Relaxed point defects in Th2Se3Te3 (Pm)

Each is one defect in a periodic cell, named by the atoms that it adds and removes. Nearby atoms may have rearranged, and its site needn't be the most stable one. Unless it was free, the lattice is the bulk crystal's, which may come from another functional.

Te in place of one Se atom (Se17Te19Th12, charge -2, atomic moments summing to 1.3 μB), relaxed in r2SCAN+rVV10:
48
Lattice="4.4122 0 10.0979 11.6784 0 0.0043 0 12.9482 0" pbc="T T T"
Te 10.744 12.941 1.498
Te 5.052 12.942 1.577
Te 2.219 0 1.74
Te 5.173 4.313 1.657
Te 11.005 4.304 1.661
Te 5.165 8.631 1.65
Te 10.999 8.639 1.657
Se 8.127 -0.001 1.933
Se 2.302 4.315 1.916
Se 8.134 4.31 1.909
Se 2.306 8.634 1.912
Se 8.139 8.637 1.906
Th 3.639 6.474 3.439
Th 9.477 6.473 3.437
Th 3.655 2.23 3.507
Th 9.467 2.209 3.491
Th 3.655 10.713 3.511
Th 9.466 10.734 3.495
Se 6.567 2.163 4.531
Se 12.396 2.155 4.526
Se 6.57 6.472 4.534
Se 12.405 6.472 4.536
Se 6.566 10.779 4.532
Se 12.396 10.787 4.526
Se 3.661 -0.001 5.532
Se 9.502 -0.001 5.539
Se 3.662 4.345 5.58
Se 9.499 4.333 5.569
Se 3.661 8.598 5.584
Se 9.498 8.609 5.573
Th 6.574 4.332 6.536
Th 12.406 4.325 6.532
Th 6.574 8.61 6.536
Th 12.405 8.618 6.534
Th 6.569 12.945 6.522
Th 12.405 12.945 6.525
Te 8.06 2.156 8.368
Te 13.898 2.161 8.367
Te 8.047 6.469 8.429
Te 13.884 6.469 8.425
Te 8.059 10.781 8.368
Te 13.897 10.777 8.366
Te 5.22 2.173 8.562
Te 11.064 2.165 8.589
Te 5.211 6.476 8.588
Te 11.051 6.476 8.584
Te 5.219 10.775 8.561
Te 11.063 10.785 8.588

Te in place of one Se atom (Se17Te19Th12, charge -4), relaxed in r2SCAN+rVV10:
48
Lattice="4.4122 0 10.0979 11.6784 0 0.0043 0 12.9482 0" pbc="T T T"
Te 5.17 0.001 1.643
Te 10.888 0.002 1.574
Te 5.225 4.317 1.678
Te 11.055 4.305 1.688
Te 5.222 8.634 1.674
Te 11.052 8.642 1.684
Te 2.22 12.944 1.696
Se 2.282 4.309 1.922
Se 8.117 4.31 1.911
Se 2.281 8.631 1.921
Se 8.115 8.631 1.91
Se 8.111 12.944 1.926
Th 9.473 2.203 3.445
Th 3.649 6.472 3.395
Th 9.489 6.471 3.399
Th 9.474 10.742 3.444
Th 3.669 2.228 3.459
Th 3.67 10.717 3.462
Se 12.416 2.147 4.545
Se 12.417 10.792 4.545
Se 6.581 2.164 4.558
Se 6.585 6.472 4.558
Se 12.42 6.471 4.557
Se 6.582 10.776 4.558
Se 3.664 12.947 5.519
Se 9.505 12.946 5.529
Se 3.665 4.341 5.564
Se 9.502 4.329 5.557
Se 3.664 8.603 5.564
Se 9.501 8.616 5.557
Th 6.581 4.328 6.54
Th 12.416 4.317 6.53
Th 6.583 8.615 6.541
Th 12.416 8.624 6.531
Th 6.582 12.944 6.531
Th 12.42 12.944 6.535
Te 5.148 2.161 8.472
Te 8.012 2.17 8.461
Te 10.99 2.157 8.485
Te 13.848 2.17 8.468
Te 5.166 6.47 8.527
Te 8.018 6.473 8.491
Te 11.006 6.471 8.511
Te 13.853 6.473 8.484
Te 5.15 10.779 8.475
Te 8.017 10.779 8.46
Te 10.993 10.783 8.491
Te 13.853 10.777 8.463

Te in place of one Se atom (Se17Te19Th12, charge -3, atomic moments summing to 0.7 μB), loosely relaxed in r2SCAN+rVV10:
48
Lattice="4.4122 0 10.0979 11.6784 0 0.0043 0 12.9482 0" pbc="T T T"
Te 10.791 12.942 1.529
Te 5.089 12.94 1.607
Te 2.209 0.002 1.72
Te 5.204 4.307 1.676
Te 11.037 4.3 1.683
Te 5.197 8.63 1.671
Te 11.03 8.64 1.679
Se 8.116 0.003 1.924
Se 2.276 4.314 1.919
Se 8.111 4.311 1.911
Se 2.281 8.635 1.918
Se 8.115 8.639 1.911
Th 3.636 6.47 3.414
Th 9.475 6.47 3.414
Th 3.651 2.233 3.484
Th 9.461 2.211 3.47
Th 3.652 10.715 3.489
Th 9.461 10.738 3.475
Se 6.562 2.163 4.543
Se 12.393 2.152 4.535
Se 6.57 6.472 4.549
Se 6.562 10.781 4.543
Se 12.394 10.792 4.536
Se 12.404 6.472 4.55
Se 9.504 0 5.536
Se 3.664 12.947 5.525
Se 3.663 4.342 5.571
Se 9.5 4.33 5.562
Se 3.664 8.601 5.573
Se 9.501 8.612 5.563
Th 6.577 4.33 6.538
Th 12.41 4.32 6.532
Th 6.579 8.612 6.538
Th 12.412 8.621 6.534
Th 6.574 12.947 6.526
Th 12.411 12.947 6.529
Te 8.054 2.163 8.383
Te 13.891 2.167 8.382
Te 8.047 6.471 8.435
Te 13.883 6.47 8.43
Te 8.06 10.787 8.377
Te 13.897 10.784 8.378
Te 5.201 2.168 8.544
Te 5.208 10.771 8.547
Te 11.045 2.158 8.569
Te 5.201 6.471 8.578
Te 11.041 6.471 8.566
Te 11.052 10.78 8.57

Te in place of one Se atom (Se17Te19Th12, charge -5, atomic moments summing to 0.7 μB), loosely relaxed in r2SCAN+rVV10:
48
Lattice="4.4122 0 10.0979 11.6784 0 0.0043 0 12.9482 0" pbc="T T T"
Te 10.904 0.002 1.583
Te 5.173 0.001 1.66
Te 5.233 4.32 1.691
Te 11.061 4.307 1.702
Te 5.234 8.625 1.692
Te 11.062 8.637 1.701
Te 2.207 12.945 1.672
Se 2.275 4.319 1.928
Se 8.111 4.313 1.919
Se 2.276 8.623 1.928
Se 8.112 8.629 1.918
Se 8.102 12.944 1.941
Th 3.667 2.222 3.438
Th 9.476 2.193 3.428
Th 3.651 6.471 3.394
Th 9.489 6.47 3.395
Th 3.667 10.724 3.44
Th 9.476 10.752 3.428
Se 12.42 2.147 4.542
Se 12.416 10.795 4.542
Se 6.584 2.169 4.557
Se 6.588 6.471 4.575
Se 12.422 6.471 4.571
Se 6.581 10.774 4.557
Se 9.502 8.625 5.55
Se 3.661 12.947 5.509
Se 9.502 12.946 5.527
Se 3.664 4.331 5.561
Se 9.502 4.319 5.551
Se 3.665 8.613 5.56
Th 12.417 4.308 6.539
Th 12.417 8.633 6.539
Th 6.58 12.945 6.531
Th 12.417 12.946 6.54
Th 6.584 4.319 6.553
Th 6.584 8.623 6.552
Te 8.025 10.789 8.45
Te 8.018 2.15 8.46
Te 5.133 2.158 8.458
Te 10.977 2.157 8.475
Te 13.854 2.157 8.468
Te 5.159 6.469 8.527
Te 8.025 6.475 8.495
Te 11 6.471 8.511
Te 13.859 6.473 8.484
Te 5.139 10.793 8.465
Te 10.982 10.793 8.48
Te 13.862 10.782 8.451

Se in place of one Th atom (Se19Te18Th11, charge +2), loosely relaxed in r2SCAN+rVV10:
48
Lattice="4.4122 0 10.0979 11.6784 0 0.0043 0 12.9482 0" pbc="T T T"
Te 10.618 8.828 1.277
Te 4.93 4.243 1.422
Te 4.949 0.001 1.508
Te 10.691 4.309 1.453
Te 4.931 8.637 1.48
Te 10.778 0.03 1.554
Se 2.368 4.3 1.84
Se 8.183 0.037 1.89
Se 2.359 8.716 1.879
Se 2.366 12.896 1.908
Se 8.148 4.317 1.957
Se 8.13 8.684 1.985
Th 3.613 6.478 3.449
Th 3.563 2.136 3.539
Th 9.436 6.462 3.508
Th 3.73 10.828 3.546
Th 9.498 2.159 3.575
Th 9.394 10.899 3.594
Se 6.54 6.486 4.45
Se 12.373 6.507 4.392
Se 12.398 2.14 4.454
Se 6.537 2.192 4.472
Se 6.567 10.757 4.502
Se 12.451 10.82 4.577
Se 3.651 4.344 5.515
Se 9.55 8.629 5.542
Se 9.464 0.024 5.57
Se 9.486 4.369 5.568
Se 3.672 8.602 5.553
Se 3.742 12.933 5.555
Th 12.378 4.216 6.371
Th 6.609 0.045 6.485
Th 6.532 4.315 6.499
Th 12.449 8.513 6.502
Th 6.583 8.597 6.516
Se 12.782 11.947 6.787
Te 13.892 6.313 8.312
Te 8.062 6.422 8.344
Te 8.147 10.679 8.313
Te 8.042 2.183 8.357
Te 13.772 2.291 8.48
Te 5.254 2.224 8.581
Te 5.236 6.526 8.613
Te 11.096 6.516 8.634
Te 11.144 10.836 8.596
Te 14.122 10.375 8.711
Te 5.346 10.957 8.683
Te 11.111 2.578 8.895

Se in place of one Th atom (Se19Te18Th11, charge +4), loosely relaxed in r2SCAN+rVV10:
48
Lattice="4.4122 0 10.0979 11.6784 0 0.0043 0 12.9482 0" pbc="T T T"
Te 4.663 12.475 0.875
Te 4.835 4.584 1.265
Te 10.7 4.265 1.48
Te 10.752 8.595 1.5
Te 10.716 12.882 1.463
Te 4.969 8.602 1.556
Se 8.17 4.35 1.932
Se 2.395 8.665 1.929
Se 8.19 12.882 1.914
Se 2.502 0.16 1.97
Se 2.452 4.13 2.013
Se 8.187 8.623 1.954
Th 9.429 2.133 3.533
Th 9.478 6.478 3.547
Th 9.483 10.761 3.55
Th 3.61 6.484 3.563
Th 3.634 10.828 3.572
Se 3.519 2.436 3.695
Se 6.638 2.165 4.542
Se 12.231 2.159 4.533
Se 6.533 6.439 4.502
Se 12.396 6.486 4.511
Se 6.547 10.786 4.545
Se 12.425 10.78 4.504
Se 3.639 0.292 5.445
Se 3.62 4.124 5.508
Se 9.482 4.334 5.597
Se 3.719 8.644 5.61
Se 9.497 12.898 5.598
Se 9.502 8.628 5.706
Th 12.381 0.032 6.486
Th 6.557 0.07 6.489
Th 6.62 4.269 6.517
Th 12.32 4.276 6.523
Th 6.588 8.557 6.485
Th 12.497 8.631 6.557
Te 13.994 6.356 8.312
Te 14.065 10.959 8.315
Te 8.036 2.163 8.426
Te 13.86 2.174 8.404
Te 8.128 6.378 8.466
Te 11.053 2.163 8.639
Te 5.3 6.474 8.65
Te 8.234 10.995 8.552
Te 5.227 2.188 8.67
Te 11.185 6.492 8.674
Te 11.278 10.747 8.682
Te 5.403 10.779 8.662

Se in place of one Th atom (Se19Te18Th11, charge -2), loosely relaxed in r2SCAN+rVV10:
48
Lattice="4.4122 0 10.0979 11.6784 0 0.0043 0 12.9482 0" pbc="T T T"
Te 4.973 12.942 1.447
Te 10.789 4.3 1.498
Te 4.934 4.361 1.541
Te 4.911 8.594 1.533
Te 10.798 8.642 1.5
Te 10.853 12.94 1.544
Se 2.397 -0.001 1.89
Se 2.359 4.362 1.943
Se 8.262 12.944 1.908
Se 8.226 4.306 1.963
Se 2.341 8.603 1.964
Se 8.232 8.646 1.964
Th 3.66 2.147 3.517
Th 9.498 6.475 3.531
Th 3.656 10.804 3.534
Th 9.561 2.124 3.586
Th 3.629 6.476 3.597
Th 9.56 10.82 3.597
Se 6.633 2.244 4.445
Se 6.631 10.699 4.447
Se 12.46 2.155 4.498
Se 6.586 6.475 4.494
Se 12.407 6.475 4.495
Se 12.458 10.791 4.523
Se 4.011 0.01 5.355
Se 9.494 0.001 5.55
Se 3.678 4.29 5.593
Se 9.507 4.327 5.569
Se 9.508 8.614 5.581
Se 3.678 8.653 5.604
Th 6.681 12.946 6.433
Th 12.385 4.236 6.461
Th 6.581 4.296 6.526
Th 6.583 8.647 6.53
Th 12.391 8.698 6.481
Se 12.965 12.933 6.968
Te 10.938 6.47 8.266
Te 13.658 1.96 8.449
Te 8.039 2.12 8.421
Te 5.18 2.167 8.441
Te 5.096 6.473 8.386
Te 5.17 10.782 8.434
Te 8.024 10.823 8.434
Te 7.944 6.467 8.514
Te 13.742 6.453 8.51
Te 13.643 10.982 8.477
Te 10.985 2.64 8.809
Te 10.972 10.294 8.813

Se in place of one Th atom (Se19Te18Th11, charge -4), loosely relaxed in r2SCAN+rVV10:
48
Lattice="4.4122 0 10.0979 11.6784 0 0.0043 0 12.9482 0" pbc="T T T"
Te 10.718 0.048 1.508
Te 10.76 4.35 1.543
Te 10.616 8.588 1.467
Te 4.994 4.371 1.58
Te 4.843 12.906 1.562
Te 4.978 8.658 1.657
Se 8.133 0.158 1.89
Se 2.409 4.391 1.938
Se 2.41 8.597 1.903
Se 2.28 0.09 2.009
Se 8.209 4.348 2.03
Se 8.073 8.478 1.972
Th 9.294 10.826 3.432
Th 3.651 2.202 3.592
Th 9.576 2.161 3.627
Th 3.658 6.507 3.589
Th 9.512 6.481 3.632
Th 3.42 10.855 3.715
Se 12.172 10.355 3.822
Se 12.444 2.266 4.413
Se 6.657 2.282 4.517
Se 12.432 6.495 4.522
Se 6.49 10.767 4.52
Se 6.606 6.49 4.577
Se 4.027 0.169 5.512
Se 9.5 12.87 5.479
Se 9.536 4.337 5.635
Se 3.727 4.366 5.609
Se 3.682 8.602 5.634
Se 9.464 8.724 5.569
Se 12.99 11.518 5.888
Th 6.71 0.06 6.539
Th 12.464 4.217 6.53
Th 12.427 8.812 6.496
Th 6.629 4.312 6.615
Th 6.595 8.691 6.578
Te 13.879 1.944 8.153
Te 10.962 6.49 8.277
Te 8.207 2.163 8.391
Te 5.123 6.503 8.433
Te 8.131 10.857 8.43
Te 13.768 6.512 8.494
Te 5.214 2.263 8.574
Te 7.98 6.538 8.571
Te 5.216 10.757 8.566
Te 13.838 10.979 8.555
Te 11.194 2.453 8.8
Te 11.077 10.491 8.844

Se in place of one Th atom (Se19Te18Th11, charge -6, atomic moments summing to 1.3 μB), loosely relaxed in r2SCAN+rVV10:
48
Lattice="4.4122 0 10.0979 11.6784 0 0.0043 0 12.9482 0" pbc="T T T"
Te 5.204 12.941 1.561
Te 11.029 12.943 1.645
Te 11.052 4.298 1.686
Te 5.193 4.382 1.731
Te 5.181 8.565 1.72
Te 11.058 8.64 1.682
Se 2.321 -0.001 1.872
Se 2.258 4.341 1.907
Se 8.135 4.33 1.941
Se 2.248 8.609 1.903
Se 8.155 8.623 1.939
Se 8.154 12.946 1.866
Th 3.653 2.169 3.395
Th 9.476 6.468 3.414
Th 3.65 10.778 3.401
Th 9.508 2.144 3.458
Th 3.599 6.471 3.462
Th 9.512 10.806 3.469
Se 6.609 2.259 4.497
Se 12.389 6.479 4.539
Se 6.611 10.683 4.494
Se 12.428 2.095 4.585
Se 6.575 6.474 4.589
Se 12.431 10.842 4.588
Se 4.031 -0.001 5.278
Se 9.433 0.001 5.478
Se 9.479 4.314 5.548
Se 3.646 4.285 5.569
Se 9.481 8.629 5.551
Se 3.647 8.659 5.572
Th 6.665 12.945 6.409
Th 6.559 4.304 6.538
Th 12.359 4.252 6.455
Th 6.564 8.64 6.538
Th 12.366 8.691 6.473
Se 12.933 12.946 6.754
Te 10.904 6.471 8.279
Te 13.615 1.916 8.386
Te 5.148 2.157 8.446
Te 5.059 6.475 8.381
Te 5.15 10.792 8.446
Te 13.619 11.03 8.401
Te 8.01 2.114 8.45
Te 8.013 10.828 8.452
Te 7.913 6.467 8.599
Te 13.713 6.452 8.574
Te 10.965 2.651 8.822
Te 10.966 10.302 8.823

Se in place of one Th atom (Se19Te18Th11, charge -1, atomic moments summing to 0.7 μB), loosely relaxed in r2SCAN+rVV10:
48
Lattice="4.4122 0 10.0979 11.6784 0 0.0043 0 12.9482 0" pbc="T T T"
Te 4.939 4.35 1.548
Te 10.777 4.283 1.494
Te 4.932 8.596 1.549
Te 10.781 8.658 1.493
Te 4.959 12.943 1.497
Te 10.846 12.943 1.557
Se 2.379 0 1.903
Se 8.252 -0.001 1.9
Se 2.357 4.344 1.919
Se 2.351 8.611 1.926
Se 8.213 4.293 1.958
Se 8.216 8.661 1.959
Th 3.63 2.155 3.528
Th 9.487 6.474 3.509
Th 3.628 10.792 3.536
Th 9.536 2.116 3.595
Th 3.633 6.475 3.562
Th 9.538 10.83 3.602
Se 12.448 2.127 4.541
Se 6.593 2.212 4.462
Se 6.578 6.473 4.479
Se 12.405 6.476 4.466
Se 6.593 10.729 4.464
Se 12.448 10.811 4.547
Se 3.92 0.002 5.443
Se 9.481 0 5.569
Se 3.671 4.311 5.579
Se 9.503 4.339 5.564
Se 3.671 8.634 5.587
Se 9.505 8.605 5.569
Th 12.392 4.263 6.44
Th 6.578 4.306 6.513
Th 6.581 8.637 6.515
Th 12.398 8.677 6.457
Th 6.674 12.945 6.462
Se 13.007 12.941 6.978
Te 10.956 6.471 8.341
Te 8.045 2.127 8.41
Te 5.114 6.472 8.401
Te 8.04 10.816 8.423
Te 13.736 2.001 8.465
Te 5.198 2.178 8.474
Te 7.956 6.471 8.495
Te 13.774 6.455 8.474
Te 5.194 10.765 8.472
Te 13.735 10.947 8.484
Te 11.012 2.557 8.731
Te 11.009 10.388 8.726

Se in place of one Th atom (Se19Te18Th11, charge -3, atomic moments summing to 0.6 μB), loosely relaxed in r2SCAN+rVV10:
48
Lattice="4.4122 0 10.0979 11.6784 0 0.0043 0 12.9482 0" pbc="T T T"
Te 10.651 8.599 1.447
Te 10.733 0.036 1.523
Te 10.767 4.347 1.529
Te 4.999 4.371 1.552
Te 4.993 8.681 1.63
Te 4.853 12.912 1.561
Se 8.147 0.148 1.895
Se 2.414 4.396 1.909
Se 2.428 8.61 1.872
Se 2.287 0.08 2.004
Se 8.217 4.36 2.016
Se 8.111 8.512 1.959
Th 9.295 10.835 3.456
Th 3.648 2.211 3.57
Th 9.569 2.168 3.619
Th 3.656 6.512 3.576
Th 9.52 6.488 3.624
Th 3.448 10.858 3.701
Se 12.189 10.32 3.83
Se 12.445 2.259 4.429
Se 6.647 2.282 4.509
Se 12.428 6.503 4.537
Se 6.493 10.777 4.518
Se 6.602 6.497 4.57
Se 3.998 0.177 5.512
Se 9.485 12.885 5.488
Se 9.539 4.339 5.634
Se 3.723 4.357 5.608
Se 3.665 8.626 5.639
Se 9.47 8.726 5.583
Se 12.927 11.528 5.818
Th 6.696 0.064 6.517
Th 12.461 4.218 6.516
Th 12.42 8.808 6.523
Th 6.623 4.325 6.598
Th 6.587 8.688 6.577
Te 13.876 1.88 8.179
Te 10.978 6.478 8.338
Te 8.164 2.18 8.406
Te 5.132 6.5 8.458
Te 13.786 6.512 8.495
Te 5.203 10.788 8.548
Te 8.072 10.864 8.458
Te 5.263 2.222 8.591
Te 7.985 6.539 8.566
Te 13.801 10.939 8.629
Te 11.22 2.353 8.796
Te 11.059 10.541 8.876

Se in place of one Th atom (Se19Te18Th11, charge -5, atomic moments summing to 2 μB), loosely relaxed in r2SCAN+rVV10:
48
Lattice="4.4122 0 10.0979 11.6784 0 0.0043 0 12.9482 0" pbc="T T T"
Te 11.008 4.302 1.646
Te 11.016 8.641 1.646
Te 5.195 12.943 1.565
Te 11.027 12.945 1.646
Te 5.144 4.374 1.691
Te 5.141 8.571 1.691
Se 2.283 4.344 1.903
Se 8.164 4.319 1.933
Se 2.28 8.606 1.9
Se 8.17 8.629 1.934
Se 2.325 12.946 1.874
Se 8.166 12.945 1.881
Th 3.648 2.145 3.419
Th 9.477 6.474 3.445
Th 3.647 10.798 3.423
Th 9.517 2.123 3.486
Th 3.6 6.474 3.501
Th 9.519 10.821 3.49
Se 6.61 2.254 4.485
Se 12.389 6.479 4.521
Se 6.611 10.689 4.485
Se 12.433 2.108 4.567
Se 6.573 6.473 4.562
Se 12.435 10.829 4.571
Se 4.022 0 5.304
Se 9.445 -0.001 5.501
Se 9.481 4.317 5.548
Se 3.65 4.285 5.571
Se 9.482 8.628 5.553
Se 3.65 8.66 5.577
Th 6.666 12.945 6.417
Th 12.363 4.247 6.45
Th 6.561 4.298 6.531
Th 6.564 8.646 6.532
Th 12.367 8.697 6.468
Se 12.945 12.942 6.809
Te 10.913 6.472 8.272
Te 13.619 1.923 8.404
Te 8.009 2.114 8.448
Te 5.152 2.159 8.446
Te 5.071 6.476 8.376
Te 5.151 10.789 8.446
Te 13.618 11.025 8.424
Te 8.007 10.829 8.455
Te 7.916 6.467 8.585
Te 13.713 6.458 8.562
Te 10.966 2.652 8.808
Te 10.962 10.297 8.813

Se in place of one Te atom (Se19Te17Th12, charge -2), loosely relaxed in r2SCAN+rVV10:
48
Lattice="4.4122 0 10.0979 11.6784 0 0.0043 0 12.9482 0" pbc="T T T"
Te 4.946 4.309 1.505
Te 10.788 4.32 1.513
Te 4.944 8.614 1.503
Te 10.787 8.604 1.513
Te 11.117 12.938 1.664
Se 2.362 4.315 1.892
Se 8.205 4.315 1.91
Se 2.361 8.619 1.892
Se 8.205 8.621 1.909
Se 2.096 12.938 1.868
Se 8.21 12.942 1.972
Se 5.1 12.939 2.057
Th 3.649 2.006 3.388
Th 3.652 10.923 3.388
Th 9.498 2.061 3.454
Th 3.641 6.465 3.539
Th 9.482 6.466 3.545
Th 9.498 10.871 3.452
Se 6.589 2.175 4.528
Se 12.414 2.155 4.525
Se 6.567 6.463 4.495
Se 12.41 6.464 4.492
Se 6.591 10.752 4.527
Se 12.414 10.776 4.522
Se 3.672 4.266 5.52
Se 9.519 4.29 5.55
Se 9.52 8.641 5.547
Se 3.672 8.665 5.521
Se 3.644 12.939 5.59
Se 9.511 12.939 5.597
Th 6.577 4.289 6.522
Th 12.425 4.286 6.519
Th 6.574 8.641 6.518
Th 12.422 8.644 6.516
Th 6.572 12.936 6.491
Th 12.412 12.938 6.525
Te 8.074 6.466 8.343
Te 13.917 6.465 8.333
Te 8.052 2.117 8.393
Te 13.893 2.132 8.397
Te 8.052 10.8 8.393
Te 13.893 10.788 8.393
Te 5.221 2.143 8.559
Te 11.061 2.144 8.594
Te 5.235 6.469 8.573
Te 11.079 6.47 8.566
Te 5.221 10.796 8.56
Te 11.061 10.8 8.599

Se in place of one Te atom (Se19Te17Th12, charge -4, atomic moments summing to 1.3 μB), loosely relaxed in r2SCAN+rVV10:
48
Lattice="4.4122 0 10.0979 11.6784 0 0.0043 0 12.9482 0" pbc="T T T"
Te 5.172 4.31 1.657
Te 11.003 4.313 1.664
Te 5.16 8.629 1.679
Te 11.006 8.627 1.673
Te 5.17 12.943 1.658
Te 11.002 12.943 1.663
Se 2.299 -0.001 1.904
Se 2.301 4.311 1.903
Se 8.11 4.317 1.918
Se 2.279 8.628 1.932
Se 8.11 8.628 1.923
Se 8.107 12.942 1.919
Th 3.632 2.154 3.446
Th 9.464 2.154 3.436
Th 9.462 6.463 3.448
Th 9.463 10.793 3.445
Th 3.624 6.457 3.459
Th 3.624 10.8 3.458
Se 6.563 2.154 4.535
Se 12.412 2.153 4.514
Se 6.552 6.46 4.569
Se 12.393 6.454 4.573
Se 6.552 10.795 4.568
Se 12.393 10.803 4.573
Se 9.482 4.314 5.544
Se 9.485 12.943 5.543
Se 3.644 0.007 5.562
Se 3.642 4.302 5.563
Se 3.647 8.628 5.564
Se 9.49 8.628 5.56
Th 6.561 8.627 6.537
Th 12.4 8.628 6.539
Th 6.567 0.029 6.561
Th 12.383 0.051 6.566
Th 6.563 4.276 6.562
Th 12.38 4.256 6.565
Se 10.997 2.153 8.121
Te 5.103 2.151 8.447
Te 8.024 6.471 8.428
Te 13.86 6.463 8.425
Te 8.042 10.785 8.409
Te 13.878 10.798 8.404
Te 8.032 2.155 8.465
Te 13.752 2.154 8.557
Te 5.179 6.466 8.559
Te 11.018 6.453 8.565
Te 5.2 10.79 8.584
Te 11.038 10.805 8.59

Te in place of one Se atom (Se35Te37Th24, charge +1, atomic moments summing to 0.6 μB), relaxed in r2SCAN+rVV10:
96
Lattice="7.2662 -8.6321 -10.0937 7.2662 8.6321 -10.0937 10.2514 -8.6321 10.1001" pbc="T T T"
Te 13.62 0.004 -18.66
Th 12.342 -2.159 -16.64
Th 12.344 2.166 -16.643
Se 15.259 -2.14 -15.652
Se 12.375 -4.326 -14.598
Se 18.214 -4.305 -14.611
Se 12.349 0.004 -14.593
Th 15.276 -4.318 -13.647
Th 15.182 0.004 -13.555
Te 10.935 -6.497 -11.817
Te 16.774 -6.497 -11.816
Te 10.94 -2.182 -11.825
Te 16.756 -2.193 -11.795
Te 10.936 2.185 -11.822
Te 13.953 -6.493 -11.564
Te 19.793 -6.491 -11.562
Te 13.938 -2.217 -11.535
Te 12.202 -8.632 -8.582
Te 18.037 -8.63 -8.558
Te 6.353 -4.316 -8.578
Te 12.201 -4.276 -8.605
Te 18.031 -4.314 -8.578
Te 6.354 0.005 -8.585
Te 12.19 0.005 -8.586
Te 6.356 4.325 -8.574
Se 9.628 -8.631 -8.163
Se 9.626 -4.267 -8.192
Se 9.624 0.005 -8.157
Se 15.466 0.004 -8.159
Se 9.63 4.273 -8.191
Se 15.467 -8.63 -8.135
Se 21.302 -8.629 -8.136
Se 15.464 -4.313 -8.149
Th 10.912 -10.826 -6.615
Th 10.911 -6.433 -6.618
Th 5.075 -2.152 -6.56
Th 16.757 -2.151 -6.558
Th 10.917 -2.144 -6.552
Th 5.076 2.158 -6.558
Th 16.753 -10.792 -6.542
Th 16.754 -6.465 -6.547
Th 10.917 2.151 -6.549
Se 13.852 -10.776 -5.557
Se 19.678 -10.787 -5.561
Se 7.992 -6.485 -5.561
Se 13.852 -6.485 -5.559
Se 19.68 -6.473 -5.563
Se 8 -2.157 -5.591
Se 13.841 -2.153 -5.589
Se 8 2.16 -5.586
Se 13.841 2.16 -5.588
Se 16.791 -12.956 -4.501
Se 16.825 -8.626 -4.492
Se 5.109 -4.301 -4.507
Se 10.949 -4.32 -4.521
Se 16.793 -4.301 -4.505
Se 5.11 0.002 -4.509
Se 10.95 0.002 -4.499
Se 16.792 0.001 -4.506
Te 10.952 -8.629 -4.37
Th 13.851 -12.95 -3.552
Th 8.01 -4.31 -3.557
Th 13.852 -4.308 -3.559
Th 8.008 -0.001 -3.563
Th 13.852 0.003 -3.562
Th 19.689 -12.956 -3.544
Th 13.971 -8.63 -3.466
Th 19.696 -8.63 -3.519
Th 19.69 -4.305 -3.548
Te 15.347 -15.13 -1.722
Te 15.369 -10.861 -1.681
Te 9.485 -6.437 -1.699
Te 15.366 -6.393 -1.679
Te 3.67 -2.139 -1.722
Te 9.51 -2.142 -1.721
Te 15.349 -2.139 -1.725
Te 18.365 -15.125 -1.463
Te 12.544 -10.804 -1.483
Te 18.378 -10.806 -1.474
Te 12.539 -6.44 -1.486
Te 18.374 -6.441 -1.473
Te 6.689 -2.133 -1.465
Te 12.528 -2.137 -1.466
Te 18.366 -2.133 -1.459
Te 6.668 -6.4 -1.442
Te 10.769 -8.628 1.512
Te 4.94 -4.349 1.494
Te 10.766 -4.314 1.519
Se 14.037 -12.945 1.946
Se 14.038 -8.629 1.939
Se 8.199 -4.313 1.95
Se 14.039 -4.314 1.947
Th 9.491 -6.476 3.54
Se 12.412 -10.789 4.508
Se 12.413 -6.471 4.51
Th 12.422 -8.631 6.534
